Relaxed crystal structures

Sc2Ag3Sb3 (Im-3m), relaxed in r2SCAN+rVV10:
{"group": "Im-3m", "cell": {"a": 8.733}, "sites": [["Sc", "8c", 0.25, 0.25, 0.25], ["Ag", "12d", 0.25, 0, 0.5], ["Sb", "12e", 0.2836, 0, 0]]}

Sc2Ag3Sb3 (R-3m), relaxed in r2SCAN+rVV10:
{"group": "R-3m", "cell": {"a": 4.451, "c": 31.266}, "sites": [["Sb", "3a", 0, 0, 0], ["Sc", "6c", 0, 0, 0.384], ["Sb", "6c", 0, 0, 0.2343], ["Ag", "6c", 0, 0, 0.1338], ["Ag", "3b", 0, 0, 0.5]]}

Sc2Ag3Sb3 (R3c), relaxed in r2SCAN+rVV10:
{"group": "R3c", "cell": {"a": 7.798, "c": 21.444}, "sites": [["Sc", "6a", 0, 0, 0.338], ["Sc", "6a", 0, 0, 0.1653], ["Sb", "18b", 0.338, 0.0165, 0.2658], ["Ag", "18b", 0.36, 0.0208, 0.3946]]}

Sc2Ag3Sb3 (P4mm), relaxed in r2SCAN+rVV10:
{"group": "P4mm", "cell": {"a": 4.19, "c": 20.24}, "sites": [["Sc", "1a", 0, 0, 0], ["Sb", "1b", 0.5, 0.5, -0.0128], ["Sb", "1a", 0, 0, 0.1388], ["Sc", "1b", 0.5, 0.5, 0.1371], ["Sc", "1a", 0, 0, 0.2826], ["Sb", "1b", 0.5, 0.5, 0.2805], ["Sb", "1a", 0, 0, 0.4278], ["Sc", "1b", 0.5, 0.5, 0.4242], ["Ag", "1a", 0, 0, 0.5662], ["Sb", "1b", 0.5, 0.5, 0.5749], ["Ag", "2c", 0.5, 0, 0.6707], ["Sb", "1a", 0, 0, 0.7814], ["Ag", "1b", 0.5, 0.5, 0.7735], ["Ag", "2c", 0.5, 0, 0.8835]]}

Ag3Sb (Pm-3m), relaxed in r2SCAN+rVV10:
{"group": "Pm-3m", "cell": {"a": 4.229}, "sites": [["Sb", "1a", 0, 0, 0], ["Ag", "3c", 0, 0.5, 0.5]]}

Sc2Ag3Sb3 (P4mm), relaxed in r2SCAN+rVV10:
{"group": "P4mm", "cell": {"a": 4.161, "c": 104.566}, "sites": [["Sc", "1a", 0, 0, 0.0008], ["Sb", "1b", 0.5, 0.5, 0.9985], ["Sb", "1a", 0, 0, 0.0278], ["Sc", "1b", 0.5, 0.5, 0.0276], ["Sc", "1a", 0, 0, 0.0558], ["Sb", "1b", 0.5, 0.5, 0.0554], ["Sb", "1a", 0, 0, 0.0836], ["Sc", "1b", 0.5, 0.5, 0.0834], ["Sc", "1a", 0, 0, 0.1115], ["Sb", "1b", 0.5, 0.5, 0.1114], ["Sb", "1a", 0, 0, 0.1395], ["Sc", "1b", 0.5, 0.5, 0.1394], ["Sc", "1a", 0, 0, 0.1674], ["Sb", "1b", 0.5, 0.5, 0.1674], ["Sb", "1a", 0, 0, 0.1954], ["Sc", "1b", 0.5, 0.5, 0.1954], ["Sc", "1a", 0, 0, 0.2234], ["Sb", "1b", 0.5, 0.5, 0.2234], ["Sb", "1a", 0, 0, 0.2514], ["Sc", "1b", 0.5, 0.5, 0.2514], ["Sc", "1a", 0, 0, 0.2794], ["Sb", "1b", 0.5, 0.5, 0.2794], ["Sb", "1a", 0, 0, 0.3074], ["Sc", "1b", 0.5, 0.5, 0.3074], ["Sc", "1a", 0, 0, 0.3354], ["Sb", "1b", 0.5, 0.5, 0.3354], ["Sb", "1a", 0, 0, 0.3633], ["Sc", "1b", 0.5, 0.5, 0.3633], ["Sc", "1a", 0, 0, 0.3913], ["Sb", "1b", 0.5, 0.5, 0.3913], ["Sb", "1a", 0, 0, 0.4193], ["Sc", "1b", 0.5, 0.5, 0.4193], ["Sc", "1a", 0, 0, 0.4473], ["Sb", "1b", 0.5, 0.5, 0.4473], ["Sb", "1a", 0, 0, 0.4754], ["Sc", "1b", 0.5, 0.5, 0.4752], ["Sc", "1a", 0, 0, 0.5035], ["Sb", "1b", 0.5, 0.5, 0.5031], ["Sb", "1a", 0, 0, 0.5319], ["Sc", "1b", 0.5, 0.5, 0.531], ["Sb", "1b", 0.5, 0.5, 0.5602], ["Sb", "1a", 0, 0, 0.5659], ["Sb", "1b", 0.5, 0.5, 0.5957], ["Sb", "1a", 0, 0, 0.5933], ["Sb", "1b", 0.5, 0.5, 0.6233], ["Sb", "1a", 0, 0, 0.6265], ["Sb", "1b", 0.5, 0.5, 0.657], ["Sb", "1a", 0, 0, 0.6539], ["Sb", "1b", 0.5, 0.5, 0.6847], ["Sb", "1a", 0, 0, 0.692], ["Ag", "2c", 0.5, 0, 0.7133], ["Ag", "1a", 0, 0, 0.7323], ["Ag", "1b", 0.5, 0.5, 0.7323], ["Ag", "2c", 0.5, 0, 0.7512], ["Ag", "1a", 0, 0, 0.77], ["Ag", "1b", 0.5, 0.5, 0.77], ["Ag", "2c", 0.5, 0, 0.7889], ["Ag", "1a", 0, 0, 0.8078], ["Ag", "1b", 0.5, 0.5, 0.8078], ["Ag", "2c", 0.5, 0, 0.8267], ["Ag", "1a", 0, 0, 0.8456], ["Ag", "1b", 0.5, 0.5, 0.8455], ["Ag", "2c", 0.5, 0, 0.8644], ["Ag", "1a", 0, 0, 0.8834], ["Ag", "1b", 0.5, 0.5, 0.8833], ["Ag", "2c", 0.5, 0, 0.9022], ["Ag", "1a", 0, 0, 0.9211], ["Ag", "1b", 0.5, 0.5, 0.921], ["Ag", "2c", 0.5, 0, 0.9399], ["Ag", "1a", 0, 0, 0.959], ["Ag", "1b", 0.5, 0.5, 0.9586], ["Ag", "2c", 0.5, 0, 0.9778]]}

Sc2Ag3Sb3 (Cmcm), relaxed in r2SCAN+rVV10:
{"group": "Cmcm", "cell": {"a": 4.16, "b": 41.818, "c": 4.13}, "sites": [["Ag", "4c", 0, 0.0243, 0.25], ["Ag", "4c", 0, 0.4753, 0.25], ["Sb", "4c", 0, 0.9265, 0.25], ["Ag", "4c", 0, 0.576, 0.25], ["Sc", "4c", 0, 0.8553, 0.25], ["Sb", "4c", 0, 0.6441, 0.25], ["Sb", "4c", 0, 0.7848, 0.25], ["Sc", "4c", 0, 0.7147, 0.25]]}

Ag3Sb (I4/mmm), relaxed in r2SCAN+rVV10:
{"group": "I4/mmm", "cell": {"a": 4.237, "c": 8.508}, "sites": [["Sb", "2a", 0, 0, 0], ["Ag", "2b", 0, 0, 0.5], ["Ag", "4d", 0, 0.5, 0.25]]}

Sc2Ag3Sb3 (Amm2), relaxed in r2SCAN+rVV10:
{"group": "Amm2", "cell": {"a": 4.163, "b": 4.157, "c": 209.139}, "sites": [["Sc", "2a", 0, 0, 0], ["Sc", "2a", 0, 0, 0.028], ["Sc", "2a", 0, 0, 0.056], ["Sc", "2a", 0, 0, 0.0839], ["Sc", "2a", 0, 0, 0.1119], ["Sc", "2a", 0, 0, 0.1399], ["Sc", "2a", 0, 0, 0.1679], ["Sc", "2a", 0, 0, 0.1959], ["Sc", "2a", 0, 0, 0.2238], ["Sc", "2a", 0, 0, 0.2517], ["Sc", "2b", 0.5, 0, 0.486], ["Sc", "2b", 0.5, 0, 0.514], ["Sc", "2b", 0.5, 0, 0.542], ["Sc", "2b", 0.5, 0, 0.57], ["Sc", "2b", 0.5, 0, 0.5979], ["Sc", "2b", 0.5, 0, 0.6259], ["Sc", "2b", 0.5, 0, 0.6539], ["Sc", "2b", 0.5, 0, 0.6819], ["Sc", "2b", 0.5, 0, 0.7099], ["Sc", "2b", 0.5, 0, 0.738], ["Ag", "2a", 0, 0, 0.3293], ["Ag", "2a", 0, 0, 0.3489], ["Ag", "2a", 0, 0, 0.3677], ["Ag", "2a", 0, 0, 0.3866], ["Ag", "2a", 0, 0, 0.4055], ["Ag", "2a", 0, 0, 0.4243], ["Ag", "2a", 0, 0, 0.4432], ["Ag", "2a", 0, 0, 0.4622], ["Ag", "2a", 0, 0, 0.8394], ["Ag", "2a", 0, 0, 0.8583], ["Ag", "2a", 0, 0, 0.8772], ["Ag", "2a", 0, 0, 0.896], ["Ag", "2a", 0, 0, 0.9149], ["Ag", "2a", 0, 0, 0.9338], ["Ag", "2a", 0, 0, 0.9526], ["Ag", "2a", 0, 0, 0.9723], ["Ag", "2b", 0.5, 0, 0.3393], ["Ag", "2b", 0.5, 0, 0.3583], ["Ag", "2b", 0.5, 0, 0.3772], ["Ag", "2b", 0.5, 0, 0.396], ["Ag", "2b", 0.5, 0, 0.4149], ["Ag", "2b", 0.5, 0, 0.4338], ["Ag", "2b", 0.5, 0, 0.4526], ["Ag", "2b", 0.5, 0, 0.8488], ["Ag", "2b", 0.5, 0, 0.8677], ["Ag", "2b", 0.5, 0, 0.8866], ["Ag", "2b", 0.5, 0, 0.9055], ["Ag", "2b", 0.5, 0, 0.9243], ["Ag", "2b", 0.5, 0, 0.9432], ["Ag", "2b", 0.5, 0, 0.9622], ["Sb", "2a", 0, 0, 0.014], ["Sb", "2a", 0, 0, 0.042], ["Sb", "2a", 0, 0, 0.07], ["Sb", "2a", 0, 0, 0.0979], ["Sb", "2a", 0, 0, 0.1259], ["Sb", "2a", 0, 0, 0.1539], ["Sb", "2a", 0, 0, 0.1819], ["Sb", "2a", 0, 0, 0.2099], ["Sb", "2a", 0, 0, 0.2378], ["Sb", "2a", 0, 0, 0.2663], ["Sb", "2a", 0, 0, 0.2843], ["Sb", "2a", 0, 0, 0.298], ["Sb", "2a", 0, 0, 0.3161], ["Sb", "2a", 0, 0, 0.9859], ["Sb", "2b", 0.5, 0, 0.4717], ["Sb", "2b", 0.5, 0, 0.5], ["Sb", "2b", 0.5, 0, 0.528], ["Sb", "2b", 0.5, 0, 0.556], ["Sb", "2b", 0.5, 0, 0.584], ["Sb", "2b", 0.5, 0, 0.6119], ["Sb", "2b", 0.5, 0, 0.6399], ["Sb", "2b", 0.5, 0, 0.6679], ["Sb", "2b", 0.5, 0, 0.6959], ["Sb", "2b", 0.5, 0, 0.7239], ["Sb", "2b", 0.5, 0, 0.7522], ["Sb", "2b", 0.5, 0, 0.7692], ["Sb", "2b", 0.5, 0, 0.7829], ["Sb", "2b", 0.5, 0, 0.7995], ["Sb", "2b", 0.5, 0, 0.8132], ["Sb", "2b", 0.5, 0, 0.8296]]}

Sc2Ag3Sb3 (Imm2), relaxed in r2SCAN+rVV10:
{"group": "Imm2", "cell": {"a": 4.427, "b": 13.839, "c": 5.971}, "sites": [["Sc", "4d", 0, 0.3369, 0], ["Sb", "2a", 0, 0, 0.4524], ["Sb", "4d", 0, 0.3051, 0.5063], ["Ag", "2b", 0, 0.5, 0.644], ["Ag", "4d", 0, 0.1013, 0.851]]}

Ag7Sb (P4/mmm), relaxed in r2SCAN+rVV10:
{"group": "P4/mmm", "cell": {"a": 4.169, "c": 8.251}, "sites": [["Sb", "1a", 0, 0, 0], ["Ag", "1c", 0.5, 0.5, 0], ["Ag", "4i", 0, 0.5, 0.2601], ["Ag", "1b", 0, 0, 0.5], ["Ag", "1d", 0.5, 0.5, 0.5]]}

Sc2Ag3Sb3 (Cmcm), relaxed in r2SCAN+rVV10:
{"group": "Cmcm", "cell": {"a": 4.136, "b": 212.243, "c": 4.137}, "sites": [["Ag", "4c", 0, 0.0047, 0.25], ["Ag", "4c", 0, 0.4953, 0.25], ["Ag", "4c", 0, 0.986, 0.25], ["Ag", "4c", 0, 0.5141, 0.25], ["Ag", "4c", 0, 0.0234, 0.25], ["Ag", "4c", 0, 0.4766, 0.25], ["Ag", "4c", 0, 0.9672, 0.25], ["Ag", "4c", 0, 0.5328, 0.25], ["Ag", "4c", 0, 0.0422, 0.25], ["Ag", "4c", 0, 0.4578, 0.25], ["Ag", "4c", 0, 0.9485, 0.25], ["Ag", "4c", 0, 0.5516, 0.25], ["Ag", "4c", 0, 0.061, 0.25], ["Ag", "4c", 0, 0.439, 0.25], ["Ag", "4c", 0, 0.929, 0.25], ["Sb", "4c", 0, 0.5707, 0.25], ["Sb", "4c", 0, 0.9159, 0.25], ["Sb", "4c", 0, 0.5875, 0.25], ["Sb", "4c", 0, 0.601, 0.25], ["Sb", "4c", 0, 0.8954, 0.25], ["Sc", "4c", 0, 0.8811, 0.25], ["Sb", "4c", 0, 0.6185, 0.25], ["Sb", "4c", 0, 0.8673, 0.25], ["Sc", "4c", 0, 0.6324, 0.25], ["Sc", "4c", 0, 0.8536, 0.25], ["Sb", "4c", 0, 0.6464, 0.25], ["Sb", "4c", 0, 0.8398, 0.25], ["Sc", "4c", 0, 0.6602, 0.25], ["Sc", "4c", 0, 0.8259, 0.25], ["Sb", "4c", 0, 0.674, 0.25], ["Sb", "4c", 0, 0.8122, 0.25], ["Sc", "4c", 0, 0.6878, 0.25], ["Sc", "4c", 0, 0.7983, 0.25], ["Sb", "4c", 0, 0.7017, 0.25], ["Sb", "4c", 0, 0.7845, 0.25], ["Sc", "4c", 0, 0.7155, 0.25], ["Sc", "4c", 0, 0.7707, 0.25], ["Sb", "4c", 0, 0.7293, 0.25], ["Sb", "4c", 0, 0.7569, 0.25], ["Sc", "4c", 0, 0.7431, 0.25]]}

Y2Ag3Sb3 (R3c), relaxed in r2SCAN+rVV10:
{"group": "R3c", "cell": {"a": 7.994, "c": 21.969}, "sites": [["Y", "6a", 0, 0, 0.338], ["Y", "6a", 0, 0, 0.1635], ["Sb", "18b", 0.3408, 0.0205, 0.2634], ["Ag", "18b", 0.3699, 0.0286, 0.3928]]}

Sc2Ag3Sb3 (R3c), relaxed in r2SCAN:
{"group": "R3c", "cell": {"a": 7.834, "c": 21.602}, "sites": [["Sc", "6a", 0, 0, 0.338], ["Sc", "6a", 0, 0, 0.1654], ["Sb", "18b", 0.3365, 0.014, 0.2662], ["Ag", "18b", 0.3573, 0.0193, 0.3947]]}
